Relaxed structures: Fd-3m MgRh2O4(100) on F-43m InP(100)

1 cell of MgRh2O4(100) on 2 of InP(100), with [01-1] along [001]; the film is strained by −2.4% and −2.4% in the plane and +2.8% along its normal. The learned potential PET-MAD placed the film on the substrate, for up to three pairs of terminations. DFT then relaxed up to 6 Å on each side of the interface, with the rest of the substrate held and the rest of the film rigid, and the same atoms of each slab alone.

The interface (16 In, 11 Mg, 44 O, 16 P and 22 Rh atoms), relaxed in r2SCAN+rVV10:
109
Lattice="4.162 4.162 0 -4.162 4.162 0 0 0 61.44" pbc="T T F"
P 0.004 6.188 6.766
In -1.606 6.25 8.589
In 1.603 6.253 8.599
P -2.086 4.17 10
P 2.081 4.167 9.997
In -0.003 0.025 11.495
In -0.002 4.137 11.491
P 0 2.081 12.96
P 0 6.243 12.96
In -2.081 2.081 14.431
In 2.081 2.081 14.431
P -2.081 4.162 15.903
P 2.081 4.162 15.903
In 0 0 17.374
In 0 4.162 17.374
P 0 2.081 18.846
P 0 6.243 18.846
In -2.081 2.081 20.317
In 2.081 2.081 20.317
P -2.081 4.162 21.789
P 2.081 4.162 21.789
In 0 0 23.26
In 0 4.162 23.26
P 0 2.081 24.732
P 0 6.243 24.732
In -2.087 2.092 26.224
In 2.077 2.093 26.212
P -1.783 4.181 27.644
P 1.769 4.159 27.748
In 0.028 0.046 28.366
Rh 1.673 3.628 30.018
In -0.637 4.896 30.029
O -0.426 6.979 29.959
P 0.194 2.032 30.189
O -2.884 4.992 30.521
Mg 0.414 7.725 31.54
O 1.598 2.833 32.197
O -0.486 4.739 32.241
Rh -0.452 2.635 32.271
Rh 1.549 4.779 32.422
O -0.59 0.651 32.642
O -2.477 2.647 32.6
Mg -1.571 5.819 33.506
O -0.56 2.71 34.52
O 1.616 4.898 34.484
Rh -0.525 0.674 34.649
Rh -2.579 2.75 34.631
O -2.657 4.779 34.776
O -0.479 6.945 34.756
Mg 0.517 3.796 35.727
O -0.469 0.634 36.687
O -2.642 2.812 36.688
Rh -2.596 4.843 36.824
Rh -0.515 6.925 36.825
O 1.611 2.715 36.963
O -0.56 4.893 36.963
Mg -1.555 1.721 37.92
O -2.549 4.892 38.879
O -0.567 6.88 38.879
Rh 1.564 2.764 39.017
Rh -0.516 4.846 39.016
O -0.468 2.811 39.155
O 1.516 4.8 39.155
Mg -3.637 3.803 40.113
O 1.52 2.812 41.072
O -0.469 4.796 41.071
Rh -0.515 2.763 41.209
Rh 1.566 4.843 41.208
O -0.56 0.731 41.346
O -2.551 2.715 41.347
Mg -1.555 5.883 42.304
O -0.567 2.718 43.263
O 1.613 4.892 43.263
Rh -0.516 0.684 43.4
Rh -2.598 2.765 43.4
O -2.647 4.8 43.539
O -0.468 6.973 43.538
Mg 0.525 3.803 44.496
O -0.469 0.634 45.454
O -2.642 2.812 45.455
Rh -2.596 4.843 45.591
Rh -0.515 6.925 45.592
O 1.611 2.715 45.73
O -0.56 4.893 45.73
Mg -1.555 1.721 46.687
O -2.549 4.892 47.646
O -0.567 6.88 47.646
Rh 1.564 2.764 47.784
Rh -0.516 4.846 47.783
O -0.468 2.811 47.922
O 1.516 4.8 47.922
Mg -3.629 3.781 48.89
O 1.528 2.813 49.817
O -0.452 4.797 49.834
Rh -0.496 2.773 50.019
Rh 1.587 4.843 49.951
O -0.542 0.765 50.101
O -2.501 2.734 50.127
Mg -1.728 5.73 51.04
O 1.615 4.765 51.939
O -0.508 6.91 52.054
Rh -0.518 0.564 52.156
O -0.595 2.648 52.156
Rh 1.48 6.774 52.206
O -2.699 4.616 52.292
Mg 0.452 4.066 53.357
O 0.736 6.108 53.986
Rh -1.013 6.948 53.957
O 1.572 3.182 54.689

The strained slab of Fd-3m MgRh2O4(100) alone (11 Mg, 44 O and 22 Rh atoms), relaxed in r2SCAN+rVV10:
77
Lattice="4.162 4.162 0 -4.162 4.162 0 0 0 38.4" pbc="T T F"
O -0.751 7.349 6.87
Rh 1.638 2.936 7.248
O -0.201 2.63 7.419
Mg 0.44 7.831 8.267
O 1.553 2.734 9.226
Rh -0.5 2.703 9.29
O -0.423 4.667 9.34
Rh 1.559 4.723 9.336
O -2.531 2.639 9.425
O -0.535 0.661 9.491
Mg -1.513 5.783 10.459
O -0.601 2.695 11.394
O 1.601 4.902 11.364
Rh -0.537 0.669 11.523
Rh -2.619 2.749 11.507
O -2.682 4.775 11.672
O -0.496 6.959 11.665
Mg 0.494 3.791 12.604
O -0.496 0.628 13.572
O -2.669 2.806 13.573
Rh -2.623 4.837 13.709
Rh -0.543 6.919 13.71
O 1.583 2.709 13.848
O -0.588 4.887 13.847
Mg -1.583 1.715 14.805
O -2.576 4.886 15.764
O -0.594 6.874 15.764
Rh 1.536 2.758 15.901
Rh -0.543 4.839 15.901
O -0.496 2.805 16.039
O 1.488 4.794 16.04
Mg -3.664 3.797 16.997
O 1.493 2.806 17.956
O -0.496 4.79 17.955
Rh -0.542 2.757 18.093
Rh 1.539 4.837 18.092
O -0.588 0.725 18.231
O -2.579 2.709 18.231
Mg -1.582 5.877 19.188
O -0.594 2.712 20.147
O 1.586 4.886 20.147
Rh -0.543 0.677 20.284
Rh -2.626 2.758 20.285
O -2.674 4.794 20.423
O -0.496 6.967 20.423
Mg 0.498 3.797 21.381
O -0.496 0.628 22.338
O -2.669 2.806 22.34
Rh -2.623 4.837 22.476
Rh -0.543 6.919 22.477
O 1.583 2.709 22.615
O -0.588 4.887 22.614
Mg -1.583 1.715 23.572
O -2.576 4.886 24.531
O -0.594 6.874 24.53
Rh 1.536 2.758 24.668
Rh -0.543 4.839 24.668
O -0.496 2.805 24.806
O 1.488 4.794 24.807
Mg -3.657 3.775 25.775
O 1.5 2.807 26.701
O -0.48 4.791 26.718
Rh 1.56 4.837 26.835
Rh -0.523 2.767 26.904
O -0.569 0.759 26.985
O -2.528 2.728 27.012
Mg -1.756 5.724 27.924
O 1.588 4.759 28.823
O -0.536 6.904 28.939
Rh -0.545 0.558 29.04
O -0.623 2.642 29.04
Rh 1.453 6.767 29.09
O -2.727 4.61 29.177
Mg 0.425 4.06 30.242
Rh -1.041 6.942 30.841
O 0.709 6.102 30.87
O 1.545 3.175 31.573

The interface (16 In, 11 Mg, 44 O, 16 P and 22 Rh atoms), relaxed in r2SCAN+rVV10:
109
Lattice="4.162 4.162 0 -4.162 4.162 0 0 0 60.48" pbc="T T F"
In -0.001 0.005 6.641
P 0.001 2.387 6.848
P 0.001 5.946 6.846
In -2.08 6.242 8.401
In 2.078 6.242 8.402
P -2.088 4.161 9.889
P 2.088 4.16 9.89
In 0 0 11.353
In 0 4.162 11.353
P 0 2.081 12.825
P 0 6.243 12.825
In -2.081 2.081 14.296
In 2.081 2.081 14.296
P -2.081 4.162 15.768
P 2.081 4.162 15.768
In 0 0 17.239
In 0 4.162 17.239
P 0 2.081 18.71
P 0 6.243 18.71
In -2.081 2.081 20.182
In 2.081 2.081 20.182
P -2.081 4.162 21.654
P 2.081 4.162 21.654
In 0 0 23.125
In 0 4.162 23.125
P -0.055 2.028 24.611
P 0.057 6.298 24.597
In -2.068 6.166 25.99
In 2.069 6.116 26.218
P -1.172 4.144 27.41
P 1.276 3.979 27.479
O -1.524 4.583 28.91
O 0.026 7.518 29.27
Rh 2.076 3.719 29.508
In 0.346 5.572 29.629
Mg -2.887 4.332 30.409
Rh 0.401 3.414 31.593
O 2.394 3.466 31.557
Rh 2.446 5.452 31.61
O 0.329 1.368 31.702
O -1.683 3.374 31.717
O 0.402 5.445 31.757
Mg -0.729 6.562 32.818
O 0.252 3.369 33.689
O 2.474 5.596 33.653
Rh 0.326 1.357 33.795
Rh -1.758 3.443 33.786
O -1.828 5.462 33.969
O 0.376 7.663 33.965
Mg 1.348 4.496 34.886
O 0.36 1.324 35.857
O -1.813 3.502 35.859
Rh -1.767 5.534 35.994
Rh 0.314 7.615 35.996
O 2.439 3.405 36.134
O 0.269 5.584 36.133
Mg -0.726 2.411 37.091
O -1.72 5.582 38.05
O 0.262 7.57 38.049
Rh 2.393 3.455 38.187
Rh 0.313 5.536 38.187
O 0.361 3.501 38.325
O 2.344 5.49 38.325
Mg -2.808 4.493 39.283
O 2.349 3.502 40.242
O 0.36 5.486 40.241
Rh 0.314 3.453 40.379
Rh 2.395 5.534 40.378
O 0.269 1.422 40.517
O -1.723 3.405 40.517
Mg -0.726 6.573 41.474
O 0.262 3.408 42.433
O 2.442 5.582 42.433
Rh 0.313 1.374 42.57
Rh -1.769 3.455 42.571
O -1.818 5.49 42.709
O 0.36 7.663 42.708
Mg 1.354 4.493 43.666
O 0.36 1.324 44.624
O -1.813 3.502 44.626
Rh -1.767 5.534 44.761
Rh 0.314 7.615 44.763
O 2.439 3.405 44.9
O 0.269 5.584 44.9
Mg -0.726 2.411 45.857
O -1.72 5.582 46.816
O 0.262 7.57 46.816
Rh 2.393 3.455 46.954
Rh 0.313 5.536 46.953
O 0.361 3.501 47.092
O 2.344 5.49 47.092
Mg -2.8 4.471 48.06
O 2.357 3.503 48.987
O 0.377 5.487 49.004
Rh 2.416 5.534 49.121
Rh 0.333 3.464 49.189
O 0.287 1.456 49.271
O -1.672 3.424 49.297
Mg -0.899 6.421 50.21
O 2.444 5.456 51.109
O 0.321 7.601 51.225
Rh 0.311 1.255 51.326
O 0.234 3.339 51.326
Rh -1.853 3.302 51.376
O -1.871 5.307 51.463
Mg 1.281 4.757 52.527
Rh -0.184 7.638 53.127
O -2.597 2.637 53.156
O 2.401 3.872 53.859

The interface (16 In, 11 Mg, 44 O, 16 P and 22 Rh atoms), relaxed in r2SCAN+rVV10:
109
Lattice="4.162 4.162 0 -4.162 4.162 0 0 0 61.44" pbc="T T F"
P 0.004 6.188 6.835
In -1.606 6.25 8.657
In 1.603 6.253 8.667
P -2.086 4.17 10.069
P 2.081 4.167 10.065
In -0.003 0.025 11.564
In -0.002 4.137 11.559
P 0 2.081 13.028
P 0 6.243 13.028
In -2.081 2.081 14.5
In 2.081 2.081 14.5
P -2.081 4.162 15.971
P 2.081 4.162 15.971
In 0 0 17.443
In 0 4.162 17.443
P 0 2.081 18.914
P 0 6.243 18.914
In -2.081 2.081 20.386
In 2.081 2.081 20.386
P -2.081 4.162 21.857
P 2.081 4.162 21.857
In 0 0 23.329
In 0 4.162 23.329
P 0 2.081 24.8
P 0 6.243 24.8
In -2.048 2.066 26.286
In -2.122 6.142 26.291
P 2.009 4.121 27.673
P -1.766 4.139 27.831
In 0.062 7.608 28.521
In 0.526 4.958 29.585
Rh -2.133 4.139 30.276
P 0.577 1.993 30.502
O -2.042 2.137 30.463
O -2.011 6.248 30.521
Mg -0.638 7.295 31.443
O 0.215 1.944 32.135
Rh 0.202 4.07 32.235
O -1.833 4.024 32.315
Rh -1.874 2 32.434
O 2.262 4.131 32.548
O 0.303 6.064 32.612
Mg -2.878 5.098 33.584
O -1.891 1.896 34.514
O 0.28 4.073 34.515
Rh 2.298 4.034 34.619
Rh 0.233 6.097 34.642
O -3.98 3.987 34.756
O -1.8 6.168 34.774
Mg -0.811 2.999 35.735
O 2.353 3.986 36.682
O 0.175 6.159 36.681
Rh -3.94 4.032 36.818
Rh -1.859 6.112 36.819
O 0.272 1.905 36.956
O -1.906 4.076 36.957
Mg 1.262 5.072 37.914
O -3.891 4.079 38.873
O -1.904 6.06 38.873
Rh 0.224 1.95 39.01
Rh -1.857 4.029 39.01
O -1.81 1.997 39.148
O 0.179 3.981 39.149
Mg -0.818 7.153 40.106
O 0.175 1.997 41.064
O -1.809 3.986 41.065
Rh -1.859 1.95 41.202
Rh 0.222 4.032 41.201
O 2.256 4.076 41.34
O 0.272 6.067 41.34
Mg -2.901 5.072 42.297
O 0.271 4.079 43.256
O 2.259 6.06 43.256
Rh 2.305 4.029 43.394
Rh 0.224 6.112 43.393
O -1.81 6.159 43.532
O 0.179 8.143 43.532
Mg -0.818 2.991 44.49
O 2.353 3.986 45.449
O 0.175 6.159 45.447
Rh -3.94 4.032 45.584
Rh -1.859 6.112 45.586
O 0.272 1.905 45.723
O -1.906 4.076 45.724
Mg 1.262 5.072 46.681
O -3.891 4.079 47.64
O -1.904 6.06 47.639
Rh 0.224 1.95 47.777
Rh -1.857 4.029 47.777
O -1.81 1.997 47.915
O 0.179 3.981 47.916
Mg -0.811 7.144 48.879
O 0.179 1.99 49.817
O -1.801 3.973 49.823
Rh -1.855 1.944 49.981
Rh 0.222 4.024 49.96
O 2.244 4.095 50.088
O 0.288 6.056 50.08
Mg -2.983 4.979 51.031
O 0.25 4.009 51.994
O 2.234 5.983 52.081
Rh 2.301 3.929 52.151
O -1.843 6.108 52.201
Rh 0.187 6.059 52.184
O 0.119 8.043 52.183
Mg -0.786 2.923 53.232
O -0.233 5.961 54.065
Rh 2.113 2.151 54.185
O 0.366 2.377 54.643

The strained slab of Fd-3m MgRh2O4(100) alone (11 Mg, 44 O and 22 Rh atoms), relaxed in r2SCAN+rVV10:
77
Lattice="4.162 4.162 0 -4.162 4.162 0 0 0 38.4" pbc="T T F"
O -1.464 5.859 6.896
Rh -1.729 4.087 7.271
O -2.027 2.248 7.445
Mg -0.957 7.051 8.283
O -1.909 3.99 9.252
Rh 2.223 6.099 9.312
O 0.023 2.015 9.357
Rh 0.081 3.996 9.354
O 2.159 4.068 9.444
O 0.181 6.063 9.512
Mg -3.021 5.09 10.479
O 0.26 4.039 11.382
O 2.216 5.999 11.415
Rh 2.269 3.981 11.526
Rh 0.189 6.063 11.544
O -1.845 6.105 11.686
O 0.133 8.081 11.692
Mg -0.851 2.933 12.625
O 2.326 3.932 13.593
O 0.148 6.105 13.592
Rh -3.967 3.978 13.729
Rh -1.886 6.058 13.73
O 0.245 1.851 13.868
O -1.933 4.022 13.868
Mg 1.235 5.018 14.825
O -3.918 4.024 15.784
O -1.93 6.006 15.784
Rh 0.198 1.895 15.921
Rh -1.884 3.975 15.922
O -1.837 1.943 16.06
O 0.152 3.927 16.06
Mg -0.845 7.098 17.018
O 0.148 1.943 17.975
O -1.836 3.932 17.977
Rh -1.886 1.896 18.114
Rh 0.195 3.978 18.112
O 2.229 4.022 18.252
O 0.245 6.013 18.251
Mg -2.927 5.018 19.209
O 0.244 4.024 20.168
O 2.232 6.006 20.167
Rh 2.278 3.975 20.305
Rh 0.198 6.057 20.305
O -1.837 6.105 20.443
O 0.152 8.089 20.444
Mg -0.845 2.937 21.401
O 2.326 3.932 22.36
O 0.148 6.105 22.359
Rh -3.967 3.978 22.496
Rh -1.886 6.058 22.497
O 0.245 1.851 22.635
O -1.933 4.022 22.635
Mg 1.235 5.018 23.592
O -3.918 4.024 24.551
O -1.93 6.006 24.551
Rh 0.198 1.895 24.688
Rh -1.884 3.975 24.689
O -1.837 1.943 24.826
O 0.152 3.927 24.827
Mg -0.838 7.089 25.79
O 0.153 1.936 26.729
O -1.828 3.918 26.734
Rh -1.882 1.89 26.893
Rh 0.195 3.97 26.872
O 2.217 4.041 26.999
O 0.262 6.002 26.992
Mg -3.01 4.925 27.942
O 0.223 3.955 28.906
O 2.207 5.928 28.992
Rh 2.274 3.875 29.063
Rh 0.16 6.005 29.095
O -1.87 6.054 29.112
O 0.092 7.989 29.095
Mg -0.813 2.869 30.144
O -0.26 5.907 30.977
Rh 2.086 2.097 31.096
O 0.339 2.323 31.555
